Crystal record: La4AsS7 (P-4m2)

La4AsS7 was built from La4AsTe7 (P-4m2; itself a constructed crystal) by replacing Te by S.

Method
PBEsol: plane-wave DFT, gave the structure
HSE06: hybrid DFT, relaxed for itself

Computing times, on virtual CPUs of a shared Intel Xeon server
Method | k-points | One run
PBEsol | 8×8×2 | 2.5 min on 1 CPU
r2SCAN | 8×8×2 | 2.1 min on 1 CPU
HSE06 | 8×8×2 | 3.3 min on 6 CPUs
HISS | 8×8×2 | 3.2 min on 6 CPUs
One run is the wall time to compute the 12-atom cell from scratch, at fixed geometry with those k-points, plus any analysis of its bands, orbitals and charges, which differs between methods.

A machine-learned potential finds that this structure, once disturbed, distorts and gains at least 52 meV per atom. The formation energy's elemental references include the S8 molecule. HSE06 tends to make a metal's bands too wide and its moments too large, so a GGA is often nearer to measurement. The density of states is a broadened average over interpolated bands, and can be 20% or more from the value at the Fermi level itself.

Structure
The crystal is tetragonal (P-4m2). Its primitive cell in JSON:
{"lattice_angstrom": [[3.9743, 0.0, 0.0], [0.0, 3.9743, 0.0], [0.0, 0.0, 16.7002]], "species": ["As", "S", "S", "S", "S", "S", "S", "S", "La", "La", "La", "La"], "fractional": [[0.0, 0.0, 0.0], [0.5, 0.5, 0.0], [0.5, 0.5, 0.5], [0.0, 0.0, 0.5], [0.0, 0.5, 0.3212], [0.5, 0.0, 0.6788], [0.0, 0.5, 0.813], [0.5, 0.0, 0.187], [0.0, 0.5, 0.1456], [0.5, 0.0, 0.8544], [0.0, 0.5, 0.6347], [0.5, 0.0, 0.3653]]}

Properties
Property | Method and value
Formation energy (eV/atom) | PBEsol gives −1.830, HSE06 gives −1.898
Volume per atom (Å³) | PBEsol gives 21.98, HSE06 gives 22.68
Bulk modulus (GPa) | PBEsol gives 87
Density of states within 0.4 eV of E_F (states/eV per atom) | PBEsol gives 0.18, HSE06 gives 0.15

It has no band gap in PBEsol. It has none in HSE06 or HISS either.

Stability
At 0 K, PBEsol finds no imaginary vibration at the zone centre, though the machine-learned potential SevenNet-0 finds it unstable, with imaginary vibration at the zone centre (down to 75i cm⁻¹).